Relaxed point defects in Zn2AlO2N (Cmc21)

Each is one defect in a periodic cell, named by the atoms that it adds and removes. Nearby atoms may have rearranged, and its site needn't be the most stable one. Unless it was free, the lattice is the bulk crystal's, which may come from another functional.

Cu in place of one Al atom (Al11CuN12O24Zn24, charge +3, atomic moments summing to 0.7 μB), loosely relaxed in r2SCAN:
72
Lattice="-9.4628 0 0 -4.7314 8.2959 0 0 0 -10.3382" pbc="T T T"
O -6.216 1.83 -9.836
O -3.243 1.816 -9.816
O -10.958 4.591 -9.812
O -7.942 4.595 -9.798
O -12.732 7.326 -9.793
O -6.172 7.328 -9.801
N -4.707 4.73 -9.609
N -9.455 7.51 -9.613
N -9.59 2.879 -8.151
Zn -6.185 1.841 -7.793
Zn -3.304 1.812 -7.76
Al -4.72 4.642 -7.776
Zn -11.206 4.707 -7.845
Zn -7.74 4.708 -7.815
Al -9.457 7.428 -7.768
Zn -6.276 7.243 -7.741
Zn -12.634 7.267 -7.734
Cu -9.498 1.126 -7.595
O -1.772 0.806 -7.168
O -7.754 0.873 -7.22
N -9.395 3.675 -7.186
O -6.184 3.746 -7.216
O -3.258 3.727 -7.213
O -10.882 6.471 -7.197
O -8.026 6.495 -7.196
N -4.766 0.794 -7.028
N -4.719 6.325 -7.043
Al -4.746 0.876 -5.202
Zn -1.555 0.938 -5.173
Zn -7.918 0.95 -5.193
Al -9.478 3.619 -5.153
Zn -6.221 3.719 -5.168
Zn -3.24 3.71 -5.155
Al -4.727 6.404 -5.2
Zn -7.958 6.507 -5.153
Zn -10.957 6.502 -5.145
O -10.919 4.531 -4.674
O -8.021 4.523 -4.685
O -12.723 7.307 -4.65
O -6.201 1.795 -4.634
O -3.284 1.785 -4.633
O -6.196 7.298 -4.644
N -9.467 1.934 -4.489
N -4.727 4.729 -4.46
N -9.458 7.497 -4.44
Zn -12.689 7.261 -2.654
Al -9.46 1.847 -2.634
Zn -6.202 1.805 -2.643
Zn -3.268 1.796 -2.645
Zn -10.973 4.53 -2.612
Zn -7.951 4.528 -2.627
Al -4.726 4.646 -2.633
Zn -6.236 7.259 -2.649
Al -9.459 7.402 -2.615
O -7.997 0.951 -2.077
O -1.463 0.955 -2.07
O -6.2 3.737 -2.079
O -3.256 3.725 -2.083
O -10.919 6.47 -2.056
O -8.002 6.464 -2.059
N -4.729 6.32 -1.862
N -4.737 0.785 -1.845
N -9.459 3.494 -1.787
Zn -7.62 0.74 -0.209
Zn -1.839 0.74 -0.204
Zn -3.253 3.74 -0.085
Zn -6.183 3.764 -0.084
Zn -10.954 6.542 -0.053
Al -4.731 0.901 -0.021
Al -9.444 3.915 -0.033
Al -4.721 6.399 -0.038
Zn -7.956 6.538 -0.049

Ru in place of one Al atom (Al11N12O24RuZn24, charge -1), loosely relaxed in r2SCAN:
72
Lattice="-9.4628 0 0 -4.7314 8.2959 0 0 0 -10.3382" pbc="T T T"
Zn -7.964 0.944 -10.277
Zn -1.497 0.95 -10.277
Al -9.465 3.638 -10.325
O -6.192 7.272 -9.855
O -6.187 1.773 -9.833
O -3.279 1.77 -9.83
O -10.941 4.572 -9.847
O -7.984 4.568 -9.85
O -12.735 7.268 -9.848
N -9.459 1.959 -9.59
N -4.73 4.703 -9.624
N -9.463 7.491 -9.616
Zn -6.272 1.771 -7.777
Zn -3.196 1.77 -7.774
Zn -11.061 4.58 -7.817
Zn -7.851 4.59 -7.832
Al -4.731 4.614 -7.787
Zn -12.733 7.305 -7.804
Zn -6.201 7.298 -7.81
Al -9.466 7.403 -7.776
Ru -9.474 2.358 -7.559
O -7.961 0.878 -7.279
O -1.519 0.866 -7.279
O -6.176 3.714 -7.211
O -3.288 3.712 -7.21
O -10.959 6.512 -7.236
O -7.98 6.516 -7.236
N -4.738 0.797 -7.047
N -4.734 6.277 -7.038
N -9.437 4.067 -6.822
Zn -7.988 0.984 -5.265
Zn -1.463 0.986 -5.27
Al -4.729 0.868 -5.213
Zn -6.238 3.714 -5.177
Zn -3.208 3.71 -5.179
Al -4.729 6.393 -5.208
Zn -10.984 6.502 -5.194
Zn -7.934 6.5 -5.198
Al -9.455 3.72 -5.007
O -6.203 1.768 -4.649
O -3.254 1.763 -4.642
O -12.742 7.324 -4.648
O -6.178 7.326 -4.65
O -10.961 4.58 -4.537
O -7.951 4.576 -4.528
N -4.723 4.711 -4.455
N -9.458 7.48 -4.464
N -9.456 1.979 -4.409
Zn -6.256 1.762 -2.603
Zn -3.212 1.759 -2.6
Al -9.463 1.851 -2.571
Al -4.73 4.617 -2.627
Zn -12.695 7.318 -2.609
Zn -6.234 7.319 -2.61
Al -9.463 7.397 -2.632
Zn -7.942 4.549 -2.506
Zn -10.989 4.551 -2.51
O -6.184 3.708 -2.051
O -3.279 3.704 -2.053
O -10.929 6.506 -2.058
O -7.997 6.504 -2.058
O -7.998 0.948 -2.026
O -1.465 0.951 -2.022
N -4.736 0.777 -1.881
N -4.734 6.297 -1.893
N -9.467 3.537 -1.829
Al -4.732 6.371 -0.061
Al -4.733 0.863 -0.044
Zn -6.229 3.699 -0.017
Zn -3.226 3.698 -0.014
Zn -10.968 6.515 -0.019
Zn -7.958 6.518 -0.02

Ru in place of one Al atom (Al11N12O24RuZn24, charge +1), loosely relaxed in r2SCAN:
72
Lattice="-9.4628 0 0 -4.7314 8.2959 0 0 0 -10.3382" pbc="T T T"
O -6.192 1.792 -9.822
O -3.27 1.785 -9.819
O -10.929 4.548 -9.827
O -7.997 4.548 -9.824
O -12.73 7.312 -9.809
O -6.196 7.316 -9.813
N -9.459 1.956 -9.631
N -4.728 4.727 -9.605
N -9.461 7.491 -9.609
Zn -6.178 1.81 -7.801
Zn -3.286 1.802 -7.797
Zn -11.029 4.601 -7.819
Zn -7.895 4.607 -7.819
Al -4.73 4.643 -7.773
Zn -12.678 7.269 -7.781
Zn -6.251 7.269 -7.787
Al -9.465 7.405 -7.776
Ru -9.457 1.928 -7.656
O -7.845 0.895 -7.205
O -1.612 0.904 -7.201
O -6.205 3.735 -7.225
O -3.257 3.73 -7.228
O -10.926 6.485 -7.217
O -8.007 6.49 -7.218
N -4.735 0.784 -7.02
N -9.462 3.7 -7.011
N -4.736 6.326 -7.027
Al -4.732 0.873 -5.183
Zn -6.228 3.722 -5.172
Zn -3.229 3.717 -5.173
Al -4.732 6.401 -5.187
Zn -10.973 6.499 -5.167
Zn -7.951 6.499 -5.171
Zn -7.916 0.931 -5.137
Zn -1.543 0.934 -5.137
Al -9.463 3.673 -5.12
O -6.191 1.788 -4.626
O -3.271 1.782 -4.621
O -10.939 4.552 -4.632
O -7.986 4.551 -4.632
O -12.73 7.301 -4.622
O -6.197 7.304 -4.627
N -9.459 1.95 -4.497
N -4.727 4.72 -4.45
N -9.461 7.485 -4.447
Zn -6.239 1.781 -2.581
Zn -3.231 1.78 -2.579
Al -9.463 1.852 -2.636
Zn -10.987 4.547 -2.577
Zn -7.946 4.546 -2.578
Al -4.732 4.634 -2.615
Zn -12.687 7.3 -2.578
Zn -6.245 7.3 -2.579
Al -9.465 7.395 -2.614
O -8.004 0.957 -2.057
O -1.462 0.96 -2.056
O -6.196 3.726 -2.052
O -3.27 3.723 -2.053
O -8.003 6.483 -2.052
O -10.927 6.486 -2.049
N -4.737 0.777 -1.865
N -9.467 3.53 -1.882
N -4.736 6.31 -1.86
Al -9.463 3.663 -0.053
Zn -7.926 0.947 -0.02
Al -4.732 0.868 -0.036
Zn -1.532 0.951 -0.021
Zn -6.221 3.733 -0.024
Zn -3.239 3.728 -0.023
Al -4.732 6.401 -0.029
Zn -10.965 6.509 -0.02
Zn -7.959 6.509 -0.021

Ru in place of one Al atom (Al11N12O24RuZn24, charge +3, atomic moments summing to 1.8 μB), loosely relaxed in r2SCAN:
72
Lattice="-9.4628 0 0 -4.7314 8.2959 0 0 0 -10.3382" pbc="T T T"
O -6.211 1.8 -9.8
O -3.252 1.798 -9.796
O -10.927 4.552 -9.8
O -7.995 4.55 -9.799
O -12.737 7.347 -9.781
O -6.187 7.351 -9.788
N -9.46 1.981 -9.602
N -4.727 4.744 -9.592
N -9.46 7.497 -9.605
Zn -6.142 1.839 -7.793
Zn -3.325 1.837 -7.79
Ru -9.457 1.896 -7.771
Zn -11.076 4.625 -7.818
Zn -7.847 4.628 -7.82
Al -4.731 4.65 -7.762
Zn -12.658 7.232 -7.771
Zn -6.271 7.226 -7.783
Al -9.464 7.397 -7.777
O -7.918 0.96 -7.237
O -1.538 0.979 -7.235
O -6.209 3.737 -7.211
O -3.254 3.734 -7.212
O -10.917 6.475 -7.202
O -8.015 6.476 -7.205
N -9.467 3.584 -7.084
N -4.734 0.779 -7.018
N -4.735 6.345 -7.024
Al -4.73 0.872 -5.172
Al -4.732 6.412 -5.18
Al -9.463 3.648 -5.107
Zn -6.218 3.731 -5.147
Zn -3.241 3.728 -5.147
Zn -10.961 6.497 -5.136
Zn -7.96 6.5 -5.141
Zn -7.897 0.927 -5.035
Zn -1.557 0.933 -5.038
O -10.928 4.54 -4.671
O -7.996 4.54 -4.675
O -6.189 1.794 -4.632
O -3.27 1.789 -4.628
O -12.722 7.307 -4.627
O -6.202 7.313 -4.632
N -9.457 1.939 -4.492
N -4.727 4.737 -4.441
N -9.459 7.492 -4.434
Zn -6.214 1.814 -2.582
Zn -3.25 1.81 -2.582
Al -9.462 1.872 -2.629
Zn -10.998 4.566 -2.592
Zn -7.931 4.564 -2.597
Al -4.731 4.654 -2.607
Zn -12.683 7.299 -2.581
Zn -6.247 7.299 -2.582
Al -9.463 7.406 -2.6
O -8.001 0.98 -2.054
O -1.46 0.982 -2.051
O -6.198 3.745 -2.045
O -3.265 3.741 -2.047
O -10.929 6.493 -2.039
O -7.999 6.488 -2.043
N -4.735 0.793 -1.852
N -9.465 3.554 -1.888
N -4.735 6.333 -1.849
Zn -7.855 0.909 -0.087
Zn -1.605 0.915 -0.084
Al -9.461 3.756 -0.087
Al -4.731 0.878 -0.027
Zn -6.207 3.752 -0.034
Zn -3.248 3.751 -0.033
Al -4.73 6.416 -0.022
Zn -10.967 6.526 -0.025
Zn -7.956 6.526 -0.027

Ru in place of one Al atom (Al11N12O24RuZn24, charge -3, atomic moments summing to 1.6 μB), loosely relaxed in r2SCAN:
72
Lattice="-9.4628 0 0 -4.7314 8.2959 0 0 0 -10.3382" pbc="T T T"
Zn -7.912 0.915 -10.319
Al -9.426 3.611 -10.293
Zn -1.492 0.942 -10.246
O -10.926 4.556 -9.862
O -7.955 4.605 -9.913
O -12.711 7.245 -9.858
O -6.163 1.781 -9.847
O -3.274 1.769 -9.821
O -6.173 7.269 -9.824
N -9.409 1.897 -9.675
N -4.713 4.703 -9.615
N -9.459 7.501 -9.619
Zn -6.33 1.821 -7.788
Zn -11.028 4.536 -7.82
Zn -7.867 4.557 -7.828
Al -4.716 4.632 -7.779
Zn -12.718 7.284 -7.816
Zn -6.214 7.335 -7.755
Al -9.477 7.413 -7.781
Zn -3.225 1.769 -7.747
Ru -9.288 2.477 -7.667
O -7.941 0.824 -7.286
O -10.956 6.503 -7.261
O -7.996 6.518 -7.252
O -1.63 0.856 -7.191
O -6.132 3.746 -7.171
O -3.282 3.724 -7.205
N -4.795 0.809 -7.059
N -4.732 6.291 -7.035
N -9.474 4.12 -6.736
Zn -8.027 1.002 -5.307
Zn -1.488 0.993 -5.266
Al -4.762 0.869 -5.232
Zn -6.265 3.73 -5.158
Zn -3.217 3.715 -5.172
Al -4.738 6.397 -5.208
Zn -10.987 6.469 -5.22
Zn -7.957 6.474 -5.22
Al -9.483 3.703 -4.987
O -6.227 1.774 -4.66
O -12.746 7.321 -4.667
O -3.304 1.772 -4.637
O -6.194 7.304 -4.643
O -10.988 4.571 -4.49
O -7.974 4.567 -4.492
N -9.475 7.482 -4.479
N -9.483 1.964 -4.381
N -4.73 4.721 -4.447
Al -9.465 1.847 -2.55
Zn -6.254 1.764 -2.629
Zn -3.207 1.758 -2.609
Al -4.729 4.622 -2.624
Zn -12.687 7.306 -2.641
Zn -6.234 7.318 -2.619
Al -9.464 7.404 -2.647
Zn -10.982 4.545 -2.488
Zn -7.943 4.554 -2.487
O -7.988 0.932 -2.054
O -6.172 3.705 -2.054
O -10.92 6.512 -2.06
O -8.002 6.521 -2.064
O -1.467 0.943 -2.009
O -3.287 3.701 -2.047
N -4.735 0.778 -1.885
N -4.729 6.299 -1.884
N -9.461 3.532 -1.814
Al -4.723 6.371 -0.05
Al -4.721 0.866 -0.049
Zn -6.224 3.708 -0.014
Zn -3.21 3.697 -0.012
Zn -10.942 6.49 -0.023
Zn -7.944 6.534 -0.021

Ru in place of one Al atom (Al11N12O24RuZn24, charge -2, atomic moments summing to 1 μB), loosely relaxed in r2SCAN:
72
Lattice="-9.4628 0 0 -4.7314 8.2959 0 0 0 -10.3382" pbc="T T T"
Zn -7.957 0.943 -10.258
Zn -1.535 0.93 -10.296
Al -9.49 3.623 -10.302
O -10.964 4.601 -9.9
O -7.988 4.56 -9.874
O -6.209 7.261 -9.859
O -6.188 1.779 -9.829
O -3.29 1.778 -9.844
O -12.741 7.275 -9.824
N -9.491 1.917 -9.653
N -4.736 4.709 -9.619
N -9.464 7.498 -9.622
Zn -3.149 1.798 -7.77
Zn -11.052 4.542 -7.812
Zn -7.887 4.522 -7.829
Al -4.737 4.632 -7.781
Zn -12.719 7.342 -7.756
Zn -6.217 7.268 -7.807
Al -9.456 7.408 -7.779
Zn -6.254 1.77 -7.747
Ru -9.621 2.434 -7.662
O -1.55 0.808 -7.275
O -10.943 6.51 -7.253
O -7.987 6.484 -7.259
O -7.868 0.876 -7.203
O -6.173 3.724 -7.205
O -3.32 3.73 -7.187
N -4.695 0.804 -7.052
N -4.728 6.291 -7.03
N -9.434 4.072 -6.766
Zn -7.982 0.998 -5.272
Zn -1.431 1.005 -5.318
Al -4.711 0.874 -5.222
Zn -6.237 3.718 -5.176
Zn -3.197 3.718 -5.174
Al -4.724 6.398 -5.201
Zn -10.965 6.486 -5.224
Zn -7.934 6.475 -5.228
Al -9.444 3.694 -4.996
O -6.181 7.323 -4.657
O -6.175 1.78 -4.631
O -3.241 1.769 -4.64
O -12.728 7.308 -4.634
O -10.951 4.575 -4.514
O -7.939 4.569 -4.499
N -4.719 4.716 -4.45
N -9.445 7.479 -4.479
N -9.444 1.959 -4.382
Zn -6.256 1.765 -2.603
Zn -3.21 1.763 -2.613
Al -4.729 4.626 -2.625
Zn -12.696 7.323 -2.612
Zn -6.236 7.313 -2.634
Al -9.458 7.406 -2.645
Al -9.463 1.849 -2.549
Zn -7.947 4.545 -2.497
Zn -10.988 4.56 -2.501
O -3.284 3.706 -2.056
O -10.924 6.525 -2.068
O -7.999 6.51 -2.066
O -7.991 0.946 -2.018
O -1.475 0.94 -2.042
O -6.177 3.712 -2.047
N -4.734 0.781 -1.881
N -4.735 6.304 -1.883
N -9.472 3.54 -1.821
Al -4.734 6.381 -0.05
Al -4.739 0.869 -0.044
Zn -6.237 3.703 -0.012
Zn -3.227 3.707 -0.009
Zn -10.975 6.527 -0.022
Zn -7.973 6.501 -0.025

Ru in place of one Al atom (Al11N12O24RuZn24, atomic moments summing to 0.8 μB), loosely relaxed in r2SCAN:
72
Lattice="-9.4628 0 0 -4.7314 8.2959 0 0 0 -10.3382" pbc="T T T"
Zn -7.963 0.97 -10.299
Zn -1.497 0.972 -10.298
O -6.192 1.785 -9.82
O -3.27 1.78 -9.816
O -10.934 4.573 -9.84
O -7.985 4.57 -9.84
O -12.736 7.303 -9.832
O -6.188 7.305 -9.837
N -9.459 2.002 -9.59
N -4.725 4.714 -9.615
N -9.461 7.496 -9.612
Zn -6.253 1.765 -7.777
Zn -3.221 1.757 -7.773
Zn -11.054 4.613 -7.825
Zn -7.855 4.619 -7.832
Al -4.727 4.604 -7.781
Zn -12.717 7.266 -7.795
Zn -6.222 7.257 -7.797
Al -9.466 7.411 -7.775
Ru -9.468 2.138 -7.56
O -7.912 0.833 -7.219
O -1.575 0.816 -7.214
O -6.196 3.71 -7.221
O -3.26 3.705 -7.226
O -10.945 6.511 -7.227
O -7.997 6.511 -7.223
N -4.742 0.796 -7.029
N -4.736 6.271 -7.027
N -9.443 3.928 -6.947
Zn -7.948 0.947 -5.195
Al -4.732 0.879 -5.196
Zn -1.508 0.946 -5.2
Zn -6.232 3.718 -5.177
Zn -3.215 3.712 -5.18
Al -4.73 6.39 -5.194
Zn -10.98 6.521 -5.188
Zn -7.94 6.519 -5.188
Al -9.455 3.736 -5.088
O -6.201 1.782 -4.63
O -3.26 1.776 -4.627
O -10.952 4.584 -4.597
O -7.961 4.581 -4.587
O -12.74 7.31 -4.623
O -6.181 7.311 -4.624
N -9.46 1.992 -4.489
N -4.721 4.708 -4.451
N -9.46 7.492 -4.452
Zn -6.251 1.774 -2.584
Zn -3.217 1.772 -2.583
Al -9.464 1.871 -2.626
Zn -10.992 4.563 -2.559
Zn -7.936 4.562 -2.552
Al -4.729 4.626 -2.62
Zn -12.695 7.319 -2.584
Zn -6.234 7.319 -2.585
Al -9.463 7.406 -2.619
O -6.191 3.721 -2.05
O -3.269 3.718 -2.053
O -10.929 6.506 -2.053
O -7.998 6.504 -2.054
O -8.012 0.967 -2.041
O -1.453 0.969 -2.037
N -4.736 0.787 -1.866
N -9.466 3.551 -1.871
N -4.734 6.303 -1.874
Al -4.732 0.874 -0.032
Al -9.461 3.671 -0.034
Zn -6.222 3.714 -0.02
Zn -3.229 3.712 -0.019
Al -4.73 6.389 -0.043
Zn -10.97 6.526 -0.021
Zn -7.953 6.527 -0.02

Ru in place of one Al atom (Al11N12O24RuZn24, charge +2, atomic moments summing to 0.9 μB), loosely relaxed in r2SCAN:
72
Lattice="-9.4628 0 0 -4.7314 8.2959 0 0 0 -10.3382" pbc="T T T"
O -6.207 1.784 -9.819
O -3.252 1.779 -9.814
O -10.927 4.539 -9.82
O -7.997 4.543 -9.814
O -12.734 7.316 -9.791
O -6.188 7.324 -9.795
N -9.454 1.955 -9.673
N -4.729 4.722 -9.606
N -9.46 7.488 -9.615
Zn -6.169 1.809 -7.795
Zn -3.281 1.803 -7.792
Ru -9.444 1.966 -7.81
Zn -11.063 4.615 -7.822
Zn -7.871 4.622 -7.818
Al -4.733 4.637 -7.775
Zn -12.68 7.261 -7.764
Zn -6.249 7.267 -7.772
Al -9.464 7.399 -7.785
O -7.898 0.933 -7.234
O -1.54 0.961 -7.215
O -6.213 3.729 -7.227
O -3.258 3.724 -7.229
O -10.923 6.48 -7.219
O -8.007 6.485 -7.22
N -4.729 0.779 -7.029
N -9.476 3.639 -7.037
N -4.738 6.32 -7.027
Al -4.728 0.863 -5.187
Zn -6.221 3.716 -5.17
Zn -3.234 3.71 -5.17
Al -4.731 6.397 -5.188
Zn -10.966 6.492 -5.161
Zn -7.952 6.496 -5.165
Zn -7.915 0.926 -5.106
Zn -1.536 0.928 -5.107
Al -9.463 3.649 -5.111
O -10.934 4.54 -4.659
O -7.989 4.54 -4.664
O -6.19 1.78 -4.643
O -3.265 1.774 -4.634
O -12.725 7.298 -4.632
O -6.197 7.302 -4.634
N -9.455 1.938 -4.488
N -4.726 4.718 -4.45
N -9.459 7.481 -4.447
Zn -6.224 1.791 -2.597
Zn -3.239 1.787 -2.592
Al -9.46 1.859 -2.636
Zn -10.996 4.555 -2.594
Zn -7.933 4.556 -2.6
Al -4.731 4.637 -2.615
Zn -12.686 7.293 -2.589
Zn -6.244 7.296 -2.589
Al -9.463 7.396 -2.613
O -8 0.963 -2.062
O -1.459 0.966 -2.059
O -6.198 3.728 -2.055
O -3.267 3.724 -2.055
O -7.999 6.484 -2.051
O -10.928 6.486 -2.048
N -4.735 0.781 -1.865
N -9.464 3.545 -1.901
N -4.735 6.316 -1.857
Zn -7.875 0.895 -0.077
Zn -1.569 0.909 -0.071
Al -9.459 3.718 -0.093
Al -4.729 0.868 -0.037
Zn -6.215 3.731 -0.035
Zn -3.246 3.727 -0.033
Al -4.731 6.397 -0.027
Zn -10.966 6.51 -0.026
Zn -7.953 6.514 -0.027

Ag in place of one Al atom (AgAl11N12O24Zn24, charge -2), loosely relaxed in r2SCAN:
72
Lattice="-9.4628 0 0 -4.7314 8.2959 0 0 0 -10.3382" pbc="T T T"
Zn -6.242 3.7 -10.331
Zn -3.208 3.7 -10.325
Zn -10.953 6.484 -10.327
Zn -7.965 6.477 -10.326
N -9.458 1.85 -10.122
O -6.182 1.77 -9.813
O -3.277 1.768 -9.809
O -10.923 4.546 -9.837
O -7.996 4.536 -9.836
O -12.717 7.249 -9.804
O -6.204 7.25 -9.809
N -4.726 4.695 -9.617
N -9.457 7.491 -9.607
Ag -9.5 2.239 -8.033
Zn -7.951 4.544 -7.758
Zn -10.984 4.563 -7.753
Al -4.731 4.628 -7.78
Al -9.46 7.417 -7.762
Zn -6.261 1.773 -7.738
Zn -3.201 1.775 -7.737
Zn -12.714 7.346 -7.731
Zn -6.217 7.33 -7.732
O -6.187 3.734 -7.218
O -3.277 3.731 -7.219
O -10.94 6.53 -7.232
O -7.99 6.518 -7.232
O -7.799 0.836 -7.104
O -1.683 0.811 -7.085
N -4.733 0.802 -7.03
N -4.729 6.287 -7.025
N -9.466 3.958 -6.792
Al -4.728 0.886 -5.206
Zn -8.005 1.001 -5.204
Zn -1.451 0.998 -5.193
Zn -6.248 3.733 -5.18
Zn -3.204 3.729 -5.18
Al -4.727 6.392 -5.194
Zn -10.961 6.504 -5.211
Zn -7.95 6.5 -5.212
Al -9.46 3.706 -5.046
O -6.179 1.803 -4.626
O -3.281 1.802 -4.618
O -12.734 7.292 -4.624
O -6.183 7.291 -4.621
O -10.977 4.594 -4.54
O -7.944 4.589 -4.536
N -9.457 1.993 -4.367
N -4.725 4.712 -4.438
N -9.455 7.499 -4.443
Zn -6.236 1.787 -2.617
Zn -3.234 1.791 -2.611
Zn -11.013 4.602 -2.556
Zn -7.919 4.597 -2.554
Al -4.731 4.635 -2.607
Zn -12.699 7.323 -2.616
Zn -6.228 7.322 -2.614
Al -9.46 7.42 -2.611
Al -9.463 1.89 -2.516
O -7.96 0.95 -2.112
O -1.507 0.953 -2.11
O -6.183 3.73 -2.03
O -3.28 3.729 -2.028
O -10.932 6.542 -2.029
O -7.992 6.537 -2.029
N -4.735 0.799 -1.856
N -9.468 3.645 -1.925
N -4.732 6.313 -1.858
Al -9.462 3.624 -0.086
Zn -7.878 0.872 -0.02
Al -4.73 0.867 -0.023
Zn -1.578 0.874 -0.022
Al -4.728 6.377 -0.021

Ag in place of one Al atom (AgAl11N12O24Zn24, atomic moments summing to 1.6 μB), relaxed in r2SCAN:
72
Lattice="-9.4628 0 0 -4.7314 8.2959 0 0 0 -10.3382" pbc="T T T"
N -9.436 1.965 -9.889
O -6.181 1.807 -9.82
O -3.262 1.792 -9.796
O -10.917 4.566 -9.83
O -7.98 4.569 -9.83
O -12.721 7.319 -9.798
O -6.188 7.315 -9.801
N -4.712 4.732 -9.607
N -9.458 7.5 -9.602
Zn -6.204 1.828 -7.786
Ag -9.577 1.862 -7.786
Zn -11.015 4.572 -7.799
Zn -7.903 4.579 -7.798
Al -4.717 4.647 -7.773
Al -9.471 7.406 -7.763
Zn -3.284 1.78 -7.748
Zn -12.682 7.316 -7.745
Zn -6.259 7.265 -7.742
O -7.769 0.879 -7.161
O -3.263 3.724 -7.224
O -6.187 3.75 -7.222
O -10.933 6.477 -7.221
O -8.03 6.472 -7.214
O -1.833 0.732 -7.041
N -4.782 0.784 -7.009
N -9.449 3.808 -6.975
N -4.722 6.318 -7.02
Al -4.741 0.885 -5.18
Zn -7.938 0.97 -5.179
Zn -6.227 3.737 -5.172
Zn -3.214 3.721 -5.175
Al -4.724 6.405 -5.181
Zn -10.968 6.514 -5.182
Zn -7.945 6.516 -5.185
Zn -1.535 0.944 -5.132
Al -9.454 3.677 -5.135
O -6.192 1.807 -4.61
O -3.293 1.802 -4.595
O -10.937 4.569 -4.621
O -7.974 4.565 -4.61
O -12.726 7.314 -4.621
O -6.186 7.285 -4.595
N -9.464 1.965 -4.471
N -4.714 4.723 -4.442
N -9.458 7.495 -4.437
Zn -6.224 1.801 -2.588
Zn -3.231 1.792 -2.582
Al -9.457 1.88 -2.624
Zn -10.995 4.579 -2.592
Zn -7.923 4.578 -2.59
Al -4.721 4.648 -2.609
Zn -12.687 7.321 -2.595
Zn -6.231 7.313 -2.58
Al -9.459 7.413 -2.606
O -7.985 0.973 -2.081
O -1.463 0.974 -2.065
O -6.184 3.744 -2.043
O -3.263 3.735 -2.042
O -10.927 6.512 -2.042
O -7.994 6.51 -2.04
N -9.461 3.585 -1.916
N -4.731 0.793 -1.847
N -4.722 6.324 -1.85
Al -9.445 3.714 -0.09
Zn -7.888 0.937 -0.04
Al -4.723 0.881 -0.017
Zn -1.544 0.938 -0.025
Zn -6.216 3.746 -0.016
Zn -3.215 3.733 -0.012
Al -4.72 6.412 -0.018
Zn -10.965 6.52 -0.012
Zn -7.95 6.524 -0.009

Ag in place of one Al atom (AgAl11N12O24Zn24, charge +2), loosely relaxed in r2SCAN:
72
Lattice="-9.4628 0 0 -4.7314 8.2959 0 0 0 -10.3382" pbc="T T T"
O -10.933 4.492 -9.973
O -7.994 4.496 -9.978
O -3.276 1.745 -9.829
O -6.189 1.75 -9.83
O -12.729 7.289 -9.815
O -6.194 7.284 -9.818
N -4.726 4.697 -9.599
N -9.461 7.449 -9.621
Ag -9.468 1.694 -8.673
Zn -11.389 4.82 -8.113
Zn -7.536 4.818 -8.117
Zn -6.232 1.742 -7.776
Zn -3.238 1.738 -7.776
Al -4.73 4.605 -7.76
Al -9.463 7.384 -7.786
Zn -12.728 7.381 -7.734
Zn -6.206 7.374 -7.738
N -9.465 3.753 -7.52
O -7.901 0.944 -7.223
O -1.568 0.938 -7.222
O -6.227 3.719 -7.239
O -3.234 3.714 -7.241
O -10.927 6.449 -7.24
O -8.008 6.441 -7.24
N -4.735 6.292 -7.059
N -4.736 0.76 -7.05
N -9.458 3.627 -6.394
Zn -1.488 0.949 -5.272
Zn -7.973 0.951 -5.273
Al -4.732 0.844 -5.221
Zn -6.241 3.68 -5.17
Zn -3.215 3.678 -5.169
Al -4.73 6.377 -5.219
Zn -10.986 6.471 -5.181
Zn -7.936 6.471 -5.181
O -3.259 1.749 -4.659
O -6.203 1.753 -4.661
O -12.733 7.285 -4.663
O -6.191 7.286 -4.665
O -10.969 4.545 -4.527
O -7.951 4.542 -4.525
N -4.726 4.691 -4.484
N -9.461 7.451 -4.485
N -9.461 1.833 -4.391
Al -9.461 3.633 -4.402
Zn -6.231 1.725 -2.651
Zn -3.24 1.722 -2.652
Al -4.73 4.601 -2.655
Zn -12.707 7.268 -2.653
Zn -6.222 7.269 -2.655
Al -9.464 7.389 -2.657
Al -9.463 1.71 -2.575
Zn -11.106 4.6 -2.465
Zn -7.823 4.597 -2.464
N -9.466 3.522 -2.069
O -6.162 3.665 -2.066
O -3.3 3.661 -2.068
O -10.933 6.504 -2.066
O -7.995 6.501 -2.074
O -7.977 0.901 -2.02
O -1.487 0.904 -2.021
N -4.736 0.752 -1.881
N -4.734 6.27 -1.877
Al -9.461 3.609 -0.198
Al -4.734 0.829 -0.052
Zn -7.895 0.916 -0.052
Zn -1.569 0.911 -0.055
Zn -6.154 3.642 -0.07
Zn -3.302 3.639 -0.07
Zn -10.974 6.549 -0.074
Zn -7.952 6.554 -0.085
Al -4.73 6.375 -0.041
